Relaxed surfaces of Ta2ScZrC4 (P2/m)

Miller indices refer to the conventional cell with roughly a = 5.6 Å, b = 3.2 Å, c = 5.6 Å, beta = 109.2°. A slab's termination, or an adsorbate's site, needn't be the most stable one. Unless it was free, the lattice is the bulk crystal's, which may come from another functional.

A (10-1) slab (8 C, 2 Sc, 4 Ta and 2 Zr atoms), relaxed in r2SCAN with the first 8 atoms held:
16
Lattice="3.2123 0 0 0 6.4728 0 0 0 21.9171" pbc="T T F"
C 1.606 1.541 6.228
Zr 0 3.243 6.346
C 1.606 4.937 6.296
Ta 0 0.019 6.452
C 0 6.43 8.521
Sc 1.606 1.643 8.568
C 0 3.329 8.614
Ta 1.606 4.879 8.568
Zr 0 0.029 10.824
Ta 0 3.319 10.826
C 1.606 4.848 10.814
C 1.606 1.731 10.891
Ta 1.606 1.694 12.963
C 0 0.185 13.148
C 0 3.229 13.073
Sc 1.606 4.926 13.124

A (10-1) slab (8 C, 2 Sc, 4 Ta and 2 Zr atoms), relaxed in r2SCAN with the first 8 atoms held:
16
Lattice="3.2123 0 0 0 6.4728 0 0 0 21.9171" pbc="T T F"
C 0 0.181 6.262
C 0 3.222 6.34
Sc 1.606 4.92 6.303
Ta 1.606 1.689 6.442
C 1.606 1.73 8.532
Zr 0 0.05 8.573
Ta 0 3.286 8.573
C 1.606 4.842 8.614
Sc 1.606 1.663 10.816
C 0 3.322 10.84
Ta 1.606 4.85 10.816
C 0 6.44 10.904
Ta 0 0.016 12.953
Zr 0 3.241 13.082
C 1.606 4.934 13.115
C 1.606 1.538 13.181

A (10-1) slab with H added as an adsorbate (16 C, 1 H, 4 Sc, 8 Ta and 4 Zr atoms), relaxed in r2SCAN with the first 16 atoms held:
33
Lattice="6.4246 0 0 0 6.4728 0 0 0 21.9171" pbc="T T F"
C 1.606 1.541 6.228
C 4.818 1.541 6.228
Zr 0 3.243 6.346
Zr 3.212 3.243 6.346
C 1.606 4.937 6.296
C 4.818 4.937 6.296
Ta 0 0.019 6.452
Ta 3.212 0.019 6.452
C 0 6.43 8.521
C 3.212 6.43 8.521
Sc 1.606 1.643 8.568
Sc 4.818 1.643 8.568
C 0 3.329 8.614
C 3.212 3.329 8.614
Ta 1.606 4.879 8.568
Ta 4.818 4.879 8.568
Zr 0 0.018 10.826
Zr 3.212 0.029 10.816
Ta 0 3.323 10.814
Ta 3.212 3.327 10.786
C 1.607 4.855 10.82
C 4.817 4.855 10.82
C 1.605 1.732 10.899
C 4.82 1.732 10.899
Ta 1.648 1.748 12.948
Ta 4.777 1.748 12.948
C 0 3.238 13.081
C 3.212 3.241 13.099
Sc 1.626 4.917 13.099
Sc 4.798 4.917 13.099
C 0 0.168 13.226
C 3.212 0.207 13.155
H 0 6.19 14.253

A (10-1) slab with H added as an adsorbate (16 C, 1 H, 4 Sc, 8 Ta and 4 Zr atoms), relaxed in r2SCAN with the first 16 atoms held:
33
Lattice="6.4246 0 0 0 6.4728 0 0 0 21.9171" pbc="T T F"
C 0 0.181 6.262
C 3.212 0.181 6.262
C 0 3.222 6.34
C 3.212 3.222 6.34
Sc 1.606 4.92 6.303
Sc 4.818 4.92 6.303
Ta 1.606 1.689 6.442
Ta 4.818 1.689 6.442
C 1.606 1.73 8.532
C 4.818 1.73 8.532
Zr 0 0.05 8.573
Zr 3.212 0.05 8.573
Ta 0 3.286 8.573
Ta 3.212 3.286 8.573
C 1.606 4.842 8.614
C 4.818 4.842 8.614
Sc 1.606 1.668 10.836
Sc 4.818 1.666 10.814
C 0.003 3.314 10.842
C 3.21 3.314 10.842
Ta 1.606 4.847 10.817
Ta 4.818 4.851 10.801
C 0.001 6.444 10.911
C 3.211 6.444 10.911
Ta 3.251 6.453 12.939
Ta 6.386 6.453 12.939
Zr 3.234 3.265 13.059
Zr 6.403 3.265 13.059
C 1.606 4.924 13.111
C 4.818 4.924 13.119
C 1.606 1.533 13.249
C 4.818 1.523 13.18
H 1.606 1.872 14.324

A (10-1) slab with S added as an adsorbate (16 C, 1 S, 4 Sc, 8 Ta and 4 Zr atoms), relaxed in r2SCAN with the first 16 atoms held:
33
Lattice="6.4246 0 0 0 6.4728 0 0 0 21.9171" pbc="T T F"
C 1.606 1.541 6.228
C 4.818 1.541 6.228
Zr 0 3.243 6.346
Zr 3.212 3.243 6.346
C 1.606 4.937 6.296
C 4.818 4.937 6.296
Ta 0 0.019 6.452
Ta 3.212 0.019 6.452
C 0 6.43 8.521
C 3.212 6.43 8.521
Sc 1.606 1.643 8.568
Sc 4.818 1.643 8.568
C 0 3.329 8.614
C 3.212 3.329 8.614
Ta 1.606 4.879 8.568
Ta 4.818 4.879 8.568
Zr 3.212 0.043 10.82
Ta 0 3.314 10.825
Ta 3.212 3.316 10.791
C 1.609 4.852 10.817
C 4.815 4.852 10.817
Zr 0 0.052 10.867
C 1.612 1.739 10.897
C 4.812 1.739 10.897
C 0 0.102 13.045
Ta 1.648 1.731 13.011
Ta 4.776 1.731 13.011
C 3.212 3.219 13.085
C 0 3.257 13.062
Sc 1.618 4.905 13.12
Sc 4.806 4.905 13.12
C 3.212 0.204 13.158
S 0 0.571 14.761

A (111) slab (16 C, 4 Sc, 8 Ta and 4 Zr atoms), relaxed in r2SCAN:
32
Lattice="6.4188 0 0 0.01 6.4687 0 0 0 21.9347" pbc="T T F"
C 3.221 3.122 7.499
C 6.418 3.118 7.502
Sc 1.609 4.829 7.541
C 0.001 0.056 7.563
C 3.214 0.057 7.592
Zr 4.831 4.832 7.592
Ta 1.594 1.602 7.715
Ta 4.826 1.608 7.708
C 1.601 1.564 9.772
C 4.817 1.557 9.769
C 4.826 4.906 9.834
Ta 3.211 6.442 9.83
Sc 0.007 3.254 9.862
Zr 3.211 3.261 9.858
C 1.612 4.918 9.864
Ta 0.017 6.436 9.855
Zr 1.611 1.615 12.077
Sc 4.814 1.621 12.073
Ta 1.62 4.903 12.105
Ta 4.815 4.909 12.08
C 3.219 6.426 12.071
C 6.424 6.438 12.1
C 3.22 3.312 12.163
C 6.423 3.319 12.166
Ta 3.227 3.274 14.219
Ta 6.414 3.268 14.227
Zr 6.409 0.044 14.343
C 1.608 4.819 14.342
Sc 3.213 0.047 14.394
C 1.6 1.754 14.435
C 4.822 1.758 14.433
C 4.82 4.819 14.372

A (111) slab with H added as an adsorbate (16 C, 1 H, 4 Sc, 8 Ta and 4 Zr atoms), relaxed in r2SCAN with the first 16 atoms held:
33
Lattice="6.4188 0 0 0.01 6.4687 0 0 0 21.9347" pbc="T T F"
C 3.221 3.122 6.249
C 0.001 0.056 6.313
C 3.214 0.057 6.342
C 6.418 3.118 6.252
Sc 1.609 4.829 6.291
Zr 4.831 4.832 6.342
Ta 1.594 1.602 6.465
Ta 4.826 1.608 6.458
C 1.601 1.564 8.522
C 4.817 1.557 8.519
Sc 0.007 3.254 8.612
Zr 3.211 3.261 8.608
C 1.612 4.918 8.614
C 4.826 4.906 8.584
Ta 0.017 6.436 8.605
Ta 3.211 6.442 8.58
Zr 1.61 1.609 10.822
Sc 4.809 1.615 10.837
Ta 1.624 4.906 10.816
Ta 4.815 4.916 10.825
C 3.222 6.434 10.829
C 3.223 3.309 10.92
C 6.42 3.317 10.929
C 6.421 6.446 10.851
Ta 0.036 3.308 12.96
Ta 3.182 3.325 12.958
Zr 0.019 0.015 13.072
Sc 3.198 0.034 13.111
C 1.609 4.831 13.117
C 4.824 4.831 13.118
C 1.603 1.777 13.18
C 4.812 1.75 13.258
H 4.785 1.35 14.31

A (111) slab with S added as an adsorbate (16 C, 1 S, 4 Sc, 8 Ta and 4 Zr atoms), relaxed in r2SCAN with the first 16 atoms held:
33
Lattice="6.4188 0 0 0.01 6.4687 0 0 0 21.9347" pbc="T T F"
C 3.221 3.122 6.249
C 0.001 0.056 6.313
C 3.214 0.057 6.342
C 6.418 3.118 6.252
Sc 1.609 4.829 6.291
Zr 4.831 4.832 6.342
Ta 1.594 1.602 6.465
Ta 4.826 1.608 6.458
C 1.601 1.564 8.522
C 4.817 1.557 8.519
Sc 0.007 3.254 8.612
Zr 3.211 3.261 8.608
C 1.612 4.918 8.614
C 4.826 4.906 8.584
Ta 0.017 6.436 8.605
Ta 3.211 6.442 8.58
Zr 1.603 1.619 10.827
Ta 1.612 4.907 10.831
Ta 4.829 4.91 10.828
C 3.218 6.431 10.821
Sc 4.827 1.627 10.859
C 0.006 3.327 10.919
C 3.215 3.321 10.909
C 6.427 6.437 10.86
Ta 3.183 3.315 12.949
Ta 0.037 3.295 13.023
Sc 3.203 0.04 13.146
Zr 6.412 0.029 13.147
C 4.783 1.731 13.054
C 1.596 4.827 13.105
C 4.818 4.82 13.124
C 1.626 1.775 13.164
S 5.163 1.765 14.816

A (111) slab with S added as an adsorbate (16 C, 1 S, 4 Sc, 8 Ta and 4 Zr atoms), relaxed in r2SCAN with the first 16 atoms held:
33
Lattice="6.4188 0 0 0.01 6.4687 0 0 0 21.9347" pbc="T T F"
C 3.221 3.122 6.249
C 0.001 0.056 6.313
C 3.214 0.057 6.342
C 6.418 3.118 6.252
Sc 1.609 4.829 6.291
Zr 4.831 4.832 6.342
Ta 1.594 1.602 6.465
Ta 4.826 1.608 6.458
C 1.601 1.564 8.522
C 4.817 1.557 8.519
Sc 0.007 3.254 8.612
Zr 3.211 3.261 8.608
C 1.612 4.918 8.614
C 4.826 4.906 8.584
Ta 0.017 6.436 8.605
Ta 3.211 6.442 8.58
Sc 4.814 1.631 10.822
Ta 4.817 4.904 10.792
C 3.221 6.43 10.819
Zr 1.609 1.637 10.865
C 3.225 3.321 10.917
C 6.417 3.326 10.918
Ta 1.617 4.897 10.856
C 6.423 6.44 10.854
Ta 3.26 3.306 13.005
Ta 6.366 3.289 13.023
Sc 3.222 0.022 13.134
Zr 6.394 0.009 13.085
C 1.615 1.693 13.071
C 1.609 4.849 13.077
C 4.821 4.811 13.139
C 4.824 1.772 13.181
S 1.591 2.151 14.797

A (111) slab with S added as an adsorbate (16 C, 1 S, 4 Sc, 8 Ta and 4 Zr atoms), relaxed in r2SCAN with the first 16 atoms held:
33
Lattice="6.4188 0 0 0.01 6.4687 0 0 0 21.9347" pbc="T T F"
C 3.221 3.122 6.249
C 0.001 0.056 6.313
C 3.214 0.057 6.342
C 6.418 3.118 6.252
Sc 1.609 4.829 6.291
Zr 4.831 4.832 6.342
Ta 1.594 1.602 6.465
Ta 4.826 1.608 6.458
C 1.601 1.564 8.522
C 4.817 1.557 8.519
Sc 0.007 3.254 8.612
Zr 3.211 3.261 8.608
C 1.612 4.918 8.614
C 4.826 4.906 8.584
Ta 0.017 6.436 8.605
Ta 3.211 6.442 8.58
Zr 1.608 1.611 10.822
Sc 4.817 1.615 10.806
Ta 4.816 4.901 10.822
C 3.222 6.425 10.822
C 0.005 3.317 10.919
C 3.227 3.301 10.915
Ta 1.603 4.893 10.902
C 6.423 6.434 10.854
Ta 3.274 3.23 12.971
Ta 6.384 3.243 13.014
C 1.641 4.839 12.987
Sc 3.225 0.052 13.145
Zr 6.397 0.065 13.137
C 4.809 4.803 13.121
C 4.832 1.747 13.165
C 1.603 1.751 13.188
S 1.386 4.803 14.744
